Relaxed point defects in PAsB2 (Pca21)

Each is one defect in a periodic cell, named by the atoms that it adds and removes. Nearby atoms may have rearranged, and its site needn't be the most stable one. Unless it was free, the lattice is the bulk crystal's, which may come from another functional.

B in place of one P atom (As80B161P79, charge -2), relaxed in r2SCAN:
320
Lattice="-11.3694 6.5695 10.8091 -11.3694 6.5695 -10.8091 -5.6847 -13.139 10.8091" pbc="T T T"
As -12.782 5.755 -8.103
B -12.827 2.402 -6.144
B -9.986 4.169 -6.143
B -12.746 5.81 -6.038
B -15.585 7.33 -6.036
P -13.725 0.819 -5.412
As -10.901 2.466 -5.409
As -13.74 4.108 -5.41
As -8.059 4.111 -5.411
P -10.878 5.757 -5.417
P -13.717 7.397 -5.417
As -16.581 9.035 -5.411
B -13.696 0.879 -3.422
B -8.011 0.884 -3.422
B -16.535 5.685 -3.423
B -10.851 5.687 -3.427
B -13.692 7.452 -3.427
B -16.62 2.522 -3.321
B -10.939 2.526 -3.322
B -5.252 2.529 -3.322
B -13.779 4.041 -3.323
B -8.095 4.043 -3.324
B -16.621 9.097 -3.324
P -15.635 -2.467 -2.696
As -12.797 -0.828 -2.686
As -15.634 0.818 -2.686
As -9.952 0.823 -2.693
P -12.794 2.462 -2.697
P -7.107 2.467 -2.698
P -15.633 4.1 -2.698
P -9.95 4.104 -2.7
As -12.79 5.744 -2.697
As -15.631 7.395 -2.697
P -18.476 9.036 -2.7
B -12.773 -4.161 -0.734
B -15.599 -2.406 -0.75
B -9.921 -2.403 -0.736
B -18.436 2.395 -0.736
B -12.759 2.397 -0.735
B -7.07 2.404 -0.737
B -15.596 4.159 -0.737
B -9.914 4.164 -0.739
B -18.441 8.975 -0.738
B -21.281 10.743 -0.737
B -12.851 -0.767 -0.622
B -7.15 -0.759 -0.629
B -15.673 0.742 -0.621
B -9.998 0.758 -0.628
B -4.301 0.767 -0.628
B -18.517 5.806 -0.631
B -12.834 5.806 -0.633
B -15.676 7.329 -0.632
As -14.692 -4.083 0.036
As -17.498 -2.466 0.039
As -11.847 -2.464 0.004
P -14.714 -0.847 0.03
P -9.018 -0.823 -0.005
P -3.327 -0.818 -0.006
P -17.54 0.812 0.001
P -11.867 0.812 -0.001
P -6.169 0.822 -0.006
As -14.686 2.451 0.002
As -8.998 2.46 -0.003
As -17.522 4.101 -0.003
As -11.841 4.101 -0.004
P -20.384 5.748 -0.008
P -14.7 5.745 -0.007
P -17.543 7.391 -0.008
As -20.368 9.036 -0.005
B -14.738 -7.435 1.989
B -17.562 -5.677 1.99
B -11.904 -5.668 1.986
B -14.807 -1.022 2.034
B -20.393 -0.884 1.987
B -9.046 -0.884 1.985
B -3.355 -0.881 1.984
B -17.567 0.874 1.991
B -11.899 0.865 1.989
B -6.196 0.882 1.984
B -20.414 5.686 1.982
B -14.732 5.683 1.983
B -17.573 7.453 1.982
B -8.962 -4.04 2.083
B -14.719 -3.904 2.139
B -17.326 -2.527 2.144
B -11.809 -2.525 2.091
B -6.115 -2.528 2.082
B -20.325 2.525 2.084
B -14.653 2.509 2.089
B -8.958 2.523 2.084
B -17.486 4.039 2.084
B -11.803 4.036 2.083
B -20.331 9.1 2.083
B -23.171 10.615 2.084
As -12.796 -7.385 2.706
As -15.617 -5.695 2.703
As -9.958 -5.739 2.706
P -18.433 -4.071 2.701
P -12.834 -4.084 2.698
P -7.107 -4.104 2.704
B -15.633 -2.466 2.707
P -9.955 -2.466 2.705
P -4.26 -2.464 2.704
As -18.437 -0.859 2.702
As -12.837 -0.842 2.702
As -7.104 -0.825 2.709
As -21.308 0.818 2.706
As -15.621 0.774 2.699
As -9.956 0.822 2.708
As -4.251 0.833 2.708
P -18.468 2.456 2.704
P -12.795 2.456 2.704
P -7.102 2.466 2.705
P -21.315 4.101 2.705
P -15.63 4.094 2.705
P -9.947 4.101 2.705
As -18.473 5.742 2.709
As -12.79 5.741 2.708
As -21.317 7.396 2.708
As -15.632 7.395 2.708
P -18.475 9.039 2.705
P -21.316 10.682 2.704
B -15.673 -2.4 4.5
B -18.498 -4.167 4.66
B -12.833 -4.154 4.659
B -7.141 -4.167 4.665
B -21.345 -2.403 4.665
B -9.985 -2.404 4.666
B -4.297 -2.405 4.666
B -18.509 2.403 4.665
B -12.828 2.398 4.665
B -7.138 2.403 4.666
B -21.353 4.166 4.666
B -15.67 4.164 4.666
B -9.983 4.165 4.666
B -18.512 8.975 4.666
B -12.75 -7.324 4.771
B -7.063 -7.33 4.77
B -15.597 -5.799 4.766
B -9.907 -5.803 4.771
B -4.222 -5.81 4.771
B -18.423 -0.758 4.764
B -12.751 -0.771 4.765
B -7.061 -0.763 4.773
B -21.272 0.762 4.771
B -15.594 0.753 4.763
B -9.906 0.758 4.773
B -24.118 5.807 4.771
B -18.434 5.809 4.774
B -12.748 5.808 4.773
B -21.277 7.331 4.773
B -15.591 7.332 4.773
P -10.883 -7.387 5.395
P -5.197 -7.392 5.396
P -13.73 -5.739 5.389
P -8.041 -5.749 5.396
As -16.566 -4.072 5.369
As -10.911 -4.103 5.395
As -5.216 -4.107 5.401
As -19.416 -2.462 5.392
As -13.783 -2.461 5.366
As -8.06 -2.465 5.399
P -16.55 -0.85 5.363
P -22.247 -0.821 5.395
P -10.889 -0.823 5.392
P -5.194 -0.821 5.396
P -19.403 0.816 5.392
P -13.727 0.812 5.388
P -8.039 0.82 5.395
As -22.269 2.462 5.399
As -16.58 2.455 5.394
As -10.902 2.462 5.398
As -19.426 4.103 5.399
As -13.743 4.103 5.399
As -8.057 4.106 5.4
P -22.252 5.747 5.397
P -16.566 5.748 5.397
P -10.881 5.749 5.397
P -19.41 7.391 5.397
P -13.724 7.391 5.397
As -16.585 9.036 5.4
B -10.851 -7.452 7.385
B -5.166 -7.456 7.384
B -13.694 -5.685 7.379
B -8.007 -5.691 7.386
B -22.222 -0.882 7.385
B -16.534 -0.887 7.361
B -10.852 -0.884 7.382
B -25.065 0.886 7.386
B -19.379 0.883 7.382
B -13.693 0.882 7.378
B -8.009 0.883 7.385
B -22.226 5.686 7.387
B -16.536 5.689 7.387
B -10.85 5.692 7.387
B -13.691 7.457 7.387
B -8.092 -9.096 7.488
B -16.621 -4.041 7.465
B -10.937 -4.044 7.482
B -19.464 -2.527 7.479
B -13.781 -2.528 7.464
B -8.094 -2.53 7.486
B -22.311 2.528 7.486
B -16.622 2.527 7.482
B -10.937 2.528 7.486
B -25.153 4.042 7.484
B -19.467 4.043 7.486
B -13.778 4.045 7.486
B -8.095 4.044 7.487
P -7.102 -10.67 8.117
P -9.947 -9.034 8.112
As -12.792 -7.391 8.112
As -7.103 -7.397 8.122
As -15.636 -5.739 8.104
As -9.947 -5.744 8.113
P -18.471 -4.102 8.101
P -12.794 -4.099 8.101
P -7.106 -4.107 8.111
P -21.316 -2.465 8.107
P -15.633 -2.467 8.098
P -9.95 -2.467 8.108
As -24.162 -0.822 8.116
As -18.471 -0.826 8.104
As -12.795 -0.831 8.104
As -7.106 -0.827 8.113
As -21.318 0.827 8.113
As -15.635 0.82 8.103
As -9.95 0.824 8.111
P -24.165 2.469 8.116
P -18.476 2.465 8.107
P -12.793 2.464 8.107
P -21.322 4.104 8.112
P -15.634 4.103 8.108
P -9.95 4.106 8.111
As -18.477 5.745 8.115
As -12.79 5.747 8.116
As -15.631 7.397 8.116
B -7.057 -10.723 10.076
B -9.907 -8.974 10.073
B -18.44 -4.166 10.064
B -12.754 -4.168 10.064
B -21.284 -2.403 10.069
B -15.598 -2.404 10.06
B -9.911 -2.407 10.069
B -18.444 2.404 10.069
B -12.754 2.406 10.069
B -15.596 4.169 10.07
B -12.832 -7.332 10.177
B -7.136 -7.345 10.184
B -15.676 -5.81 10.171
B -9.986 -5.814 10.178
B -24.207 -0.756 10.18
B -18.52 -0.761 10.171
B -12.833 -0.762 10.17
B -27.039 0.779 10.184
B -21.369 0.763 10.178
B -15.677 0.76 10.17
B -9.991 0.762 10.176
B -12.828 5.817 10.181
P -6.167 -12.308 10.808
As -8.982 -10.672 10.81
As -11.834 -9.033 10.805
P -14.699 -7.391 10.799
P -9.003 -7.394 10.806
P -17.542 -5.749 10.798
P -11.854 -5.749 10.8
As -20.366 -4.106 10.802
As -14.681 -4.106 10.799
As -8.994 -4.11 10.806
As -23.21 -2.459 10.805
As -17.523 -2.463 10.799
As -11.838 -2.464 10.801
P -26.073 -0.809 10.807
P -20.387 -0.818 10.799
P -14.7 -0.822 10.796
P -23.237 0.831 10.805
P -17.544 0.821 10.797
P -11.859 0.821 10.799
As -20.371 2.464 10.805
As -14.682 2.463 10.801
As -17.523 4.106 10.804
As -11.838 4.11 10.806
B -14.728 -7.454 12.789
B -17.572 -5.688 12.788
B -11.882 -5.687 12.79
B -20.418 -0.878 12.789
B -14.73 -0.883 12.786
B -17.573 0.883 12.788
B -11.888 0.883 12.789
B -8.933 -10.607 12.898
B -11.793 -9.098 12.893
B -20.329 -4.041 12.889
B -14.643 -4.043 12.886
B -23.174 -2.521 12.892
B -17.487 -2.527 12.886
B -11.8 -2.528 12.888
B -14.644 2.527 12.889
P -9.934 -9.035 13.513
As -12.786 -7.396 13.517
As -15.631 -5.745 13.515
P -18.474 -4.104 13.512
P -12.788 -4.106 13.512
P -21.318 -2.463 13.513
P -15.632 -2.467 13.511
As -18.477 -0.825 13.516
As -12.79 -0.827 13.516
As -15.633 0.826 13.516
P -12.789 2.468 13.513
B -18.51 -4.166 15.472
B -12.826 -4.165 15.472
B -21.353 -2.4 15.474
B -15.668 -2.404 15.471
B -12.746 -7.33 15.582
B -15.59 -5.808 15.579
P -13.724 -5.748 16.206
As -16.585 -4.106 16.209
As -19.427 -2.463 16.21
As -13.743 -2.465 16.209
B -16.62 -4.041 18.293
As -15.632 -5.739 18.931

B in place of one As atom (As79B161P80, charge -2), relaxed in r2SCAN:
320
Lattice="-11.3694 6.5695 10.8091 -11.3694 6.5695 -10.8091 -5.6847 -13.139 10.8091" pbc="T T T"
As -12.788 5.745 -8.1
B -12.826 2.397 -6.139
B -9.983 4.164 -6.143
B -12.747 5.805 -6.035
B -15.591 7.33 -6.035
P -13.719 0.812 -5.4
As -10.9 2.461 -5.404
As -13.742 4.101 -5.405
As -8.057 4.109 -5.41
P -10.879 5.749 -5.413
P -13.723 7.389 -5.412
As -16.585 9.034 -5.408
B -13.68 0.858 -3.407
B -8.017 0.88 -3.418
B -16.534 5.683 -3.423
B -10.85 5.684 -3.423
B -13.693 7.45 -3.422
B -16.616 2.518 -3.32
B -10.936 2.52 -3.317
B -5.256 2.526 -3.32
B -13.776 4.033 -3.317
B -8.096 4.041 -3.323
B -16.62 9.098 -3.32
P -15.622 -2.466 -2.689
As -15.622 0.816 -2.687
As -9.957 0.812 -2.686
P -12.79 2.451 -2.691
P -7.111 2.463 -2.696
P -15.632 4.098 -2.697
P -9.95 4.099 -2.696
As -12.791 5.739 -2.694
As -15.633 7.393 -2.694
P -18.476 9.04 -2.697
As -12.776 -0.848 -2.635
B -12.636 -3.971 -0.66
B -15.586 -2.407 -0.727
B -10.142 -2.402 -0.662
B -18.433 2.397 -0.739
B -12.747 2.365 -0.73
B -7.076 2.401 -0.735
B -15.592 4.156 -0.736
B -9.912 4.161 -0.735
B -18.437 8.982 -0.736
B -21.277 10.745 -0.736
B -12.717 -0.955 -0.552
B -7.185 -0.771 -0.622
B -15.651 0.733 -0.623
B -9.998 0.752 -0.621
B -4.317 0.758 -0.627
B -18.516 5.808 -0.633
B -12.83 5.798 -0.628
B -15.674 7.328 -0.629
As -14.617 -4.079 -0.009
As -17.511 -2.465 -0.004
B -11.834 -2.463 -0.012
P -14.64 -0.851 -0.009
P -9.071 -0.858 -0.011
P -3.332 -0.821 -0.006
P -17.527 0.812 -0.008
P -11.863 0.755 -0.009
P -6.19 0.811 -0.006
As -14.674 2.448 -0.005
As -9.004 2.452 -0.004
As -17.52 4.103 -0.004
As -11.839 4.085 -0.004
P -20.384 5.748 -0.009
P -14.698 5.742 -0.006
P -17.542 7.393 -0.007
As -20.365 9.037 -0.005
B -11.798 -2.528 1.849
B -14.727 -7.448 1.982
B -17.568 -5.686 1.983
B -11.887 -5.675 1.973
B -20.413 -0.882 1.982
B -14.718 -0.888 1.977
B -9.054 -0.89 1.974
B -3.36 -0.884 1.984
B -17.567 0.882 1.982
B -11.89 0.871 1.976
B -6.206 0.879 1.983
B -20.414 5.686 1.981
B -14.729 5.684 1.984
B -17.573 7.451 1.984
B -14.635 -4.038 2.073
B -8.965 -4.036 2.072
B -17.48 -2.527 2.082
B -6.12 -2.527 2.082
B -20.327 2.528 2.081
B -14.641 2.522 2.082
B -8.962 2.522 2.083
B -17.485 4.041 2.083
B -11.801 4.037 2.083
B -20.329 9.097 2.082
B -23.17 10.611 2.083
As -12.783 -7.382 2.702
As -15.625 -5.733 2.703
As -9.95 -5.735 2.703
P -18.471 -4.103 2.705
P -12.768 -4.065 2.657
P -7.114 -4.103 2.7
P -15.622 -2.466 2.701
P -9.989 -2.468 2.658
P -4.265 -2.467 2.706
As -12.765 -0.864 2.665
As -18.471 -0.827 2.708
As -7.117 -0.828 2.704
As -21.316 0.826 2.711
As -15.624 0.814 2.704
As -9.953 0.816 2.704
As -4.266 0.825 2.709
P -18.473 2.464 2.707
P -12.785 2.455 2.701
P -7.108 2.464 2.705
P -21.316 4.103 2.707
P -15.629 4.098 2.707
P -9.946 4.1 2.707
As -18.475 5.741 2.713
As -12.787 5.741 2.71
As -21.317 7.395 2.711
As -15.631 7.394 2.711
P -18.473 9.038 2.705
P -21.314 10.677 2.705
B -12.821 -4.157 4.631
B -9.994 -2.403 4.631
B -18.51 -4.166 4.666
B -7.141 -4.165 4.661
B -21.353 -2.401 4.668
B -15.667 -2.402 4.661
B -4.298 -2.406 4.667
B -12.745 -0.765 4.743
B -18.515 2.407 4.669
B -12.826 2.402 4.662
B -7.142 2.405 4.667
B -21.355 4.166 4.666
B -15.669 4.166 4.668
B -9.983 4.168 4.668
B -18.513 8.972 4.666
B -12.747 -7.328 4.767
B -7.061 -7.33 4.774
B -15.588 -5.808 4.767
B -9.905 -5.806 4.768
B -4.217 -5.81 4.777
B -18.433 -0.759 4.773
B -7.064 -0.763 4.769
B -21.277 0.767 4.775
B -15.59 0.762 4.769
B -9.906 0.761 4.768
B -24.116 5.805 4.773
B -18.438 5.805 4.778
B -12.747 5.809 4.775
B -21.278 7.327 4.775
B -15.592 7.329 4.776
P -10.881 -7.388 5.394
P -5.194 -7.392 5.401
P -13.718 -5.739 5.382
P -8.04 -5.748 5.395
As -16.582 -4.104 5.398
As -10.903 -4.1 5.386
As -5.216 -4.109 5.402
As -19.427 -2.463 5.402
As -13.737 -2.462 5.386
As -8.068 -2.464 5.386
P -22.25 -0.817 5.402
P -16.565 -0.821 5.395
P -10.884 -0.825 5.383
P -5.198 -0.824 5.396
P -19.411 0.823 5.4
P -13.72 0.814 5.385
P -8.04 0.821 5.395
As -22.272 2.469 5.411
As -16.588 2.463 5.401
As -10.9 2.463 5.399
As -19.437 4.105 5.416
As -13.742 4.104 5.401
As -8.057 4.11 5.405
P -22.253 5.744 5.405
P -16.57 5.746 5.401
P -10.879 5.751 5.402
P -19.412 7.389 5.401
P -13.724 7.391 5.4
As -16.587 9.034 5.402
B -10.851 -7.453 7.384
B -5.161 -7.457 7.391
B -13.692 -5.685 7.376
B -8.007 -5.689 7.385
B -22.219 -0.875 7.392
B -16.538 -0.882 7.385
B -10.851 -0.883 7.376
B -25.05 0.91 7.409
B -19.385 0.886 7.39
B -13.695 0.883 7.378
B -8.007 0.885 7.385
B -22.231 5.675 7.391
B -16.546 5.686 7.392
B -10.847 5.695 7.392
B -13.695 7.454 7.39
B -8.094 -9.096 7.489
B -16.622 -4.043 7.485
B -10.937 -4.042 7.476
B -19.465 -2.525 7.489
B -13.779 -2.527 7.477
B -8.095 -2.529 7.478
B -22.313 2.539 7.494
B -16.632 2.529 7.489
B -10.936 2.531 7.486
B -25.136 4.046 7.495
B -19.495 4.043 7.511
B -13.781 4.045 7.488
B -8.091 4.052 7.492
P -7.104 -10.672 8.114
P -9.95 -9.036 8.111
As -12.792 -7.394 8.111
As -7.102 -7.395 8.116
As -15.631 -5.745 8.111
As -9.949 -5.743 8.109
P -18.476 -4.104 8.111
P -12.791 -4.102 8.104
P -7.103 -4.105 8.108
P -21.319 -2.461 8.113
P -15.633 -2.465 8.107
P -9.949 -2.466 8.104
As -24.159 -0.809 8.123
As -18.478 -0.82 8.116
As -12.791 -0.825 8.107
As -7.106 -0.827 8.111
As -21.323 0.837 8.124
As -15.636 0.828 8.111
As -9.949 0.826 8.109
P -18.488 2.471 8.119
P -12.792 2.467 8.108
P -15.638 4.104 8.112
P -9.948 4.108 8.113
As -18.49 5.739 8.123
As -12.789 5.747 8.117
As -15.638 7.392 8.117
P -24.145 2.495 8.168
P -21.352 4.106 8.167
B -7.071 -10.733 10.075
B -9.914 -8.973 10.073
B -18.44 -4.168 10.072
B -12.755 -4.167 10.066
B -21.282 -2.399 10.075
B -15.598 -2.404 10.068
B -9.911 -2.405 10.066
B -18.471 2.409 10.079
B -12.757 2.406 10.07
B -15.606 4.167 10.074
B -12.834 -7.331 10.177
B -7.145 -7.335 10.181
B -15.675 -5.81 10.177
B -9.99 -5.81 10.175
B -18.521 -0.761 10.18
B -12.834 -0.761 10.173
B -24.193 -0.722 10.186
B -27.026 0.788 10.188
B -21.362 0.771 10.189
B -15.684 0.763 10.177
B -9.991 0.762 10.175
B -12.831 5.815 10.181
P -6.161 -12.31 10.803
As -8.999 -10.678 10.806
As -11.84 -9.036 10.805
P -14.701 -7.393 10.802
P -9.012 -7.391 10.801
P -17.542 -5.753 10.802
P -11.857 -5.749 10.801
As -20.368 -4.105 10.805
As -14.681 -4.106 10.803
As -8.992 -4.109 10.803
As -17.524 -2.462 10.804
As -11.838 -2.464 10.802
As -23.209 -2.442 10.805
P -26.063 -0.805 10.801
P -20.388 -0.812 10.803
P -14.702 -0.819 10.8
P -17.555 0.829 10.802
P -11.858 0.822 10.8
P -23.226 0.889 10.797
As -20.418 2.502 10.799
As -14.686 2.465 10.804
As -17.538 4.106 10.804
As -11.837 4.11 10.805
B -14.73 -7.453 12.793
B -17.57 -5.688 12.793
B -11.887 -5.686 12.791
B -20.416 -0.878 12.792
B -14.729 -0.882 12.79
B -17.574 0.885 12.791
B -11.887 0.881 12.79
B -8.958 -10.613 12.893
B -11.802 -9.097 12.893
B -20.329 -4.042 12.892
B -14.642 -4.042 12.891
B -23.171 -2.523 12.891
B -17.484 -2.526 12.891
B -11.801 -2.527 12.888
B -14.644 2.526 12.892
P -9.947 -9.035 13.516
As -12.79 -7.393 13.523
As -15.629 -5.744 13.523
P -18.473 -4.104 13.516
P -12.788 -4.103 13.517
P -21.316 -2.463 13.514
P -15.63 -2.466 13.517
As -18.476 -0.824 13.518
As -12.789 -0.827 13.52
As -15.634 0.825 13.52
P -12.789 2.464 13.517
B -18.509 -4.166 15.477
B -12.824 -4.162 15.477
B -21.353 -2.403 15.475
B -15.663 -2.403 15.477
B -12.748 -7.324 15.589
B -15.586 -5.805 15.589
P -13.719 -5.738 16.222
As -16.583 -4.103 16.216
As -19.427 -2.463 16.211
As -13.739 -2.463 16.222
B -16.617 -4.038 18.302
As -15.623 -5.736 18.933
